Relaxed structures: I-42d ZnGeAs2(100) on Fd-3m Si(100)

1 cell of ZnGeAs2(100) on 4 of Si(100), with [010] along [001]; the film is strained by −2.7% and −4.0% in the plane and +3.2% along its normal. The learned potential PET-MAD placed the film on the substrate, for up to three pairs of terminations. DFT then relaxed up to 6 Å on each side of the interface, with the rest of the substrate held and the rest of the film rigid, and the same atoms of each slab alone.

The interface (32 As, 16 Ge, 8 H, 68 Si and 16 Zn atoms), relaxed in r2SCAN+rVV10:
140
Lattice="3.8403 3.8403 0 -7.6806 7.6806 0 0 0 60.48" pbc="T T F"
H -1.918 5.5 6.625
H 1.923 5.5 6.625
H -5.758 9.34 6.625
H -1.918 9.34 6.625
H -1.926 3.691 7.775
H 1.915 3.691 7.775
H -5.766 7.531 7.775
H -1.926 7.531 7.775
Si -1.92 2.223 7.999
Si 1.92 2.223 7.999
Si -5.761 6.063 7.999
Si -1.92 6.063 7.999
Si -0.001 1.896 9.29
Si -3.842 5.736 9.29
Si -0.001 5.736 9.29
Si -3.842 9.576 9.29
Si 0 3.818 10.646
Si -3.84 7.658 10.646
Si 0 7.658 10.646
Si -3.84 11.498 10.646
Si -1.921 3.842 12.002
Si 1.92 3.842 12.002
Si -5.761 7.683 12.002
Si -1.921 7.683 12.002
Si -1.92 1.92 13.357
Si 1.92 1.92 13.357
Si -5.76 5.76 13.357
Si -1.92 5.76 13.357
Si 0 1.92 14.715
Si -3.84 5.76 14.715
Si 0 5.76 14.715
Si -3.84 9.601 14.715
Si 0 0 16.072
Si -3.84 3.84 16.072
Si 0 3.84 16.072
Si -3.84 7.681 16.072
Si -1.92 3.84 17.43
Si 1.92 3.84 17.43
Si -5.76 7.681 17.43
Si -1.92 7.681 17.43
Si -1.92 1.92 18.788
Si 1.92 1.92 18.788
Si -5.76 5.76 18.788
Si -1.92 5.76 18.788
Si 0 1.92 20.146
Si -3.84 5.76 20.146
Si 0 5.76 20.146
Si -3.84 9.601 20.146
Si 0 0 21.503
Si -3.84 3.84 21.503
Si 0 3.84 21.503
Si -3.84 7.681 21.503
Si -1.92 3.84 22.861
Si 1.92 3.84 22.861
Si -5.76 7.681 22.861
Si -1.92 7.681 22.861
Si -1.92 1.92 24.219
Si 1.92 1.92 24.219
Si -5.76 5.76 24.219
Si -1.92 5.76 24.219
Si 0.008 1.934 25.567
Si -3.848 5.751 25.582
Si -0.014 5.774 25.583
Si -3.829 9.59 25.579
Si -0.056 3.847 26.926
Si -7.633 7.689 26.907
Si -3.794 7.667 26.942
Si -0.049 7.685 26.965
Si 1.928 3.921 28.178
Si -1.983 3.865 28.325
Si -5.702 7.624 28.29
Si -1.937 7.584 28.404
Si 1.904 1.988 29.447
Si 1.74 5.755 29.634
Si -5.591 5.719 29.687
Si -1.945 5.666 29.856
As -0.026 2.37 30.765
As -3.849 9.848 30.867
Zn 0.059 4.963 31.382
Zn -3.903 5.484 31.478
Ge 0.002 0.478 32.238
Ge -3.856 7.845 32.253
As -1.944 4.627 33.104
As 1.682 4.539 33.313
As -1.76 8.439 33.341
As -5.769 8.339 33.656
Ge -1.953 2.706 34.697
Ge -1.83 6.465 34.732
Zn 1.816 2.702 34.882
Zn -5.759 6.358 34.968
As 0.029 6.447 36.225
As -0.099 2.633 36.277
As -3.756 6.439 36.266
As -3.895 10.29 36.298
Ge -0.03 0.694 37.724
Zn -3.851 4.522 37.721
Zn -0.032 4.537 37.718
Ge -3.856 8.366 37.723
As -1.941 4.53 39.201
As 1.884 4.525 39.18
As -5.783 8.371 39.159
As -1.93 8.374 39.18
Ge -1.936 2.606 40.642
Zn 1.909 2.602 40.64
Zn -5.793 6.458 40.637
Ge -1.95 6.454 40.643
As -0.01 2.613 42.099
As -3.877 6.445 42.099
As -0.023 6.451 42.078
As -3.862 10.29 42.12
Ge -0.03 0.694 43.562
Zn -3.851 4.522 43.559
Zn -0.032 4.537 43.556
Ge -3.856 8.366 43.561
As -1.941 4.53 45.039
As 1.884 4.525 45.019
As -5.783 8.371 44.998
As -1.93 8.374 45.018
Ge -1.936 2.606 46.48
Zn 1.909 2.602 46.478
Zn -5.793 6.458 46.475
Ge -1.95 6.454 46.481
As -0.01 2.613 47.938
As -3.877 6.445 47.938
As -0.023 6.451 47.917
As -3.862 10.29 47.958
Zn 0.045 4.555 49.333
Ge -0.051 0.649 49.444
Zn -3.927 4.53 49.419
Ge -3.902 8.384 49.41
As -1.878 4.598 50.676
As 1.869 4.671 50.906
As -2.026 8.317 50.889
As -5.808 8.376 50.951
Zn 0.937 2.738 51.978
Zn -5.195 6.338 52.182
Ge -1.537 2.835 52.258
Ge -1.749 6.362 52.309
As 0.286 7.03 53.744
As -3.583 5.709 53.867

The strained slab of I-42d ZnGeAs2(100) alone (32 As, 16 Ge and 16 Zn atoms), relaxed in r2SCAN+rVV10:
64
Lattice="3.8403 3.8403 0 -7.6806 7.6806 0 0 0 38.4" pbc="T T F"
As 0.739 2.312 7.448
As -4.434 9.986 7.59
Ge 0.072 0.496 9.018
Zn 0.089 3.906 9.128
Ge -4.061 7.969 9.064
Zn -3.988 5.497 9.33
As -1.944 4.556 10.321
As 1.947 4.607 10.417
As -2.073 8.425 10.414
As -5.84 8.269 10.64
Ge -1.864 6.482 11.829
Ge -1.962 2.66 11.878
Zn 1.88 2.654 11.858
Zn -5.817 6.369 12.045
As -0.026 2.645 13.345
As -3.799 6.421 13.343
As -0.016 6.457 13.331
As -3.923 10.281 13.404
Ge -0.041 0.692 14.817
Zn -3.863 4.521 14.814
Zn -0.044 4.536 14.811
Ge -3.868 8.365 14.816
As -1.953 4.528 16.294
As 1.872 4.523 16.273
As -5.795 8.37 16.252
As -1.941 8.372 16.273
Ge -1.947 2.604 17.735
Zn 1.898 2.601 17.733
Zn -5.804 6.456 17.73
Ge -1.962 6.453 17.736
As -0.021 2.612 19.192
As -3.888 6.444 19.192
As -0.034 6.45 19.172
As -3.873 10.289 19.213
Zn -0.044 4.536 20.649
Ge -0.041 0.692 20.655
Zn -3.863 4.521 20.652
Ge -3.868 8.365 20.654
As -1.953 4.528 22.132
As 1.872 4.523 22.112
As -5.795 8.37 22.091
As -1.941 8.372 22.112
Ge -1.947 2.604 23.574
Zn 1.898 2.601 23.571
Zn -5.804 6.456 23.569
Ge -1.962 6.453 23.574
As -0.021 2.612 25.031
As -3.888 6.444 25.031
As -0.034 6.45 25.01
As -3.873 10.289 25.052
Zn 0.034 4.554 26.426
Ge -0.063 0.647 26.537
Zn -3.938 4.528 26.512
Ge -3.913 8.383 26.503
As -1.89 4.596 27.769
As 1.858 4.669 27.999
As -2.038 8.316 27.982
As -5.819 8.375 28.044
Zn 0.925 2.737 29.072
Zn -5.207 6.337 29.275
Ge -1.548 2.833 29.351
Ge -1.761 6.361 29.402
As 0.274 7.028 30.837
As -3.595 5.708 30.96

The interface (32 As, 16 Ge, 8 H, 68 Si and 16 Zn atoms), relaxed in r2SCAN+rVV10:
140
Lattice="3.8403 3.8403 0 -7.6806 7.6806 0 0 0 61.44" pbc="T T F"
H -1.918 5.5 6.94
H 1.923 5.5 6.94
H -5.758 9.34 6.94
H -1.918 9.34 6.94
H -1.926 3.691 8.09
H 1.915 3.691 8.09
H -5.766 7.531 8.09
H -1.926 7.531 8.09
Si -1.92 2.223 8.314
Si 1.92 2.223 8.314
Si -5.761 6.063 8.314
Si -1.92 6.063 8.314
Si -0.001 1.896 9.605
Si -3.842 5.736 9.605
Si -0.001 5.736 9.605
Si -3.842 9.576 9.605
Si 0 3.818 10.961
Si -3.84 7.658 10.961
Si 0 7.658 10.961
Si -3.84 11.498 10.961
Si -1.921 3.842 12.317
Si 1.92 3.842 12.317
Si -5.761 7.683 12.317
Si -1.921 7.683 12.317
Si -1.92 1.92 13.672
Si 1.92 1.92 13.672
Si -5.76 5.76 13.672
Si -1.92 5.76 13.672
Si 0 1.92 15.03
Si -3.84 5.76 15.03
Si 0 5.76 15.03
Si -3.84 9.601 15.03
Si 0 0 16.387
Si -3.84 3.84 16.387
Si 0 3.84 16.387
Si -3.84 7.681 16.387
Si -1.92 3.84 17.745
Si 1.92 3.84 17.745
Si -5.76 7.681 17.745
Si -1.92 7.681 17.745
Si -1.92 1.92 19.103
Si 1.92 1.92 19.103
Si -5.76 5.76 19.103
Si -1.92 5.76 19.103
Si 0 1.92 20.461
Si -3.84 5.76 20.461
Si 0 5.76 20.461
Si -3.84 9.601 20.461
Si 0 0 21.818
Si -3.84 3.84 21.818
Si 0 3.84 21.818
Si -3.84 7.681 21.818
Si -1.92 3.84 23.176
Si 1.92 3.84 23.176
Si -5.76 7.681 23.176
Si -1.92 7.681 23.176
Si -1.92 1.92 24.534
Si 1.92 1.92 24.534
Si -5.76 5.76 24.534
Si -1.92 5.76 24.534
Si -3.852 5.719 25.837
Si -0.014 1.923 25.899
Si 0.023 5.704 25.915
Si -3.826 9.646 25.92
Si -3.823 7.637 27.139
Si -0.013 7.659 27.202
Si 0.032 0.067 27.335
Si 0.062 3.778 27.331
Si -1.958 3.864 28.549
Si -1.96 7.616 28.53
Si -5.629 7.742 28.604
Si 1.983 3.74 28.796
Si -2.207 9.595 29.741
Si 1.781 5.808 29.855
Si -2.139 5.742 29.977
Si -4.666 9.445 30.042
As -0.135 6.218 31.248
Zn -0.21 2.127 31.259
Ge -4.232 5.761 31.445
As -4.031 8.158 32.118
As 0.066 0.076 32.407
As -0.018 4.154 32.451
Zn -1.743 8.476 33.294
Ge 1.965 4.293 33.807
Ge -5.758 8.22 33.842
Zn -1.794 4.391 34.031
As -1.955 6.502 35.09
As -1.974 2.394 35.243
As -5.752 6.227 35.172
As 1.901 2.432 35.291
Ge -3.848 6.288 36.624
Ge -0.078 6.273 36.639
Zn -0.037 2.424 36.676
Zn -3.814 10.117 36.654
As -0.014 0.516 38.123
As -0.019 4.341 38.102
As -3.853 4.355 38.081
As -3.851 8.208 38.102
Zn -1.942 4.367 39.562
Ge 1.902 4.362 39.564
Ge -5.77 8.188 39.565
Zn -1.926 8.185 39.559
As -1.931 2.447 41.021
As 1.907 2.435 41.001
As -5.779 6.261 41.022
As -1.934 6.276 41.042
Zn -0.006 2.425 42.478
Ge -3.858 6.282 42.483
Ge -0.01 6.268 42.484
Zn -3.862 10.127 42.481
As -0.019 4.341 43.941
As -3.853 4.355 43.92
As -3.851 8.208 43.941
As -0.014 0.516 43.961
Zn -1.942 4.367 45.4
Ge 1.902 4.362 45.403
Ge -5.77 8.188 45.403
Zn -1.926 8.185 45.397
As 1.907 2.435 46.839
As -1.931 2.447 46.86
As -5.779 6.261 46.86
As -1.934 6.276 46.88
Zn -0.006 2.425 48.317
Ge -3.858 6.282 48.322
Ge -0.01 6.268 48.323
Zn -3.862 10.127 48.319
As -0.045 4.316 49.715
As -0.029 0.517 49.794
As -3.862 4.381 49.76
As -3.83 8.207 49.819
Ge 1.845 4.32 51.194
Zn -1.915 4.449 51.223
Ge -5.797 8.14 51.284
Zn -1.894 8.364 51.327
As 1.362 6.29 52.594
As 1.528 2.444 52.726
As -1.166 6.292 52.651
As -5.394 6.362 52.89
Zn -3.846 10.132 53.075
Ge 0.061 5.535 54.539

The strained slab of I-42d ZnGeAs2(100) alone (32 As, 16 Ge and 16 Zn atoms), relaxed in r2SCAN+rVV10:
64
Lattice="3.8403 3.8403 0 -7.6806 7.6806 0 0 0 38.4" pbc="T T F"
Ge -5.017 6.25 7.328
Zn 0.028 2.341 8.551
As 0.098 4.639 8.75
As 0.017 0.033 8.951
As -3.81 5.052 8.994
As -3.819 7.55 9.08
Zn -1.725 4.297 10.341
Ge 1.859 4.208 10.376
Ge -5.785 8.014 10.495
Zn -1.779 8.126 10.483
As -1.913 2.352 11.808
As 1.879 2.31 11.864
As -1.868 6.159 11.907
As -5.834 6.144 11.988
Zn -0.033 2.323 13.328
Ge -3.833 6.179 13.342
Ge 0.047 6.17 13.347
Zn -3.942 10.023 13.381
As 0.007 0.415 14.823
As 0.002 4.24 14.803
As -3.832 4.254 14.782
As -3.83 8.107 14.803
Zn -1.921 4.266 16.262
Ge 1.923 4.261 16.265
Ge -5.75 8.087 16.266
Zn -1.906 8.085 16.26
As -1.91 2.347 17.722
As 1.928 2.334 17.701
As -5.759 6.16 17.722
As -1.914 6.176 17.743
Zn 0.014 2.324 19.179
Ge -3.838 6.181 19.184
Ge 0.011 6.167 19.185
Zn -3.841 10.027 19.182
As 0.002 4.24 20.641
As -3.832 4.254 20.62
As -3.83 8.107 20.641
As 0.007 0.415 20.662
Zn -1.921 4.266 22.101
Ge 1.923 4.261 22.103
Ge -5.75 8.087 22.104
Zn -1.906 8.085 22.098
As 1.928 2.334 23.54
As -1.91 2.347 23.56
As -5.759 6.16 23.561
As -1.914 6.176 23.581
Zn 0.014 2.324 25.017
Ge -3.838 6.181 25.022
Ge 0.011 6.167 25.023
Zn -3.841 10.027 25.02
As -0.024 4.215 26.415
As -0.009 0.416 26.494
As -3.841 4.28 26.46
As -3.81 8.106 26.519
Ge 1.866 4.22 27.895
Zn -1.894 4.348 27.924
Ge -5.776 8.04 27.985
Zn -1.873 8.263 28.027
As 1.383 6.19 29.294
As 1.549 2.343 29.427
As -1.146 6.191 29.351
As -5.373 6.261 29.591
Zn -3.826 10.031 29.776
Ge 0.082 5.434 31.24
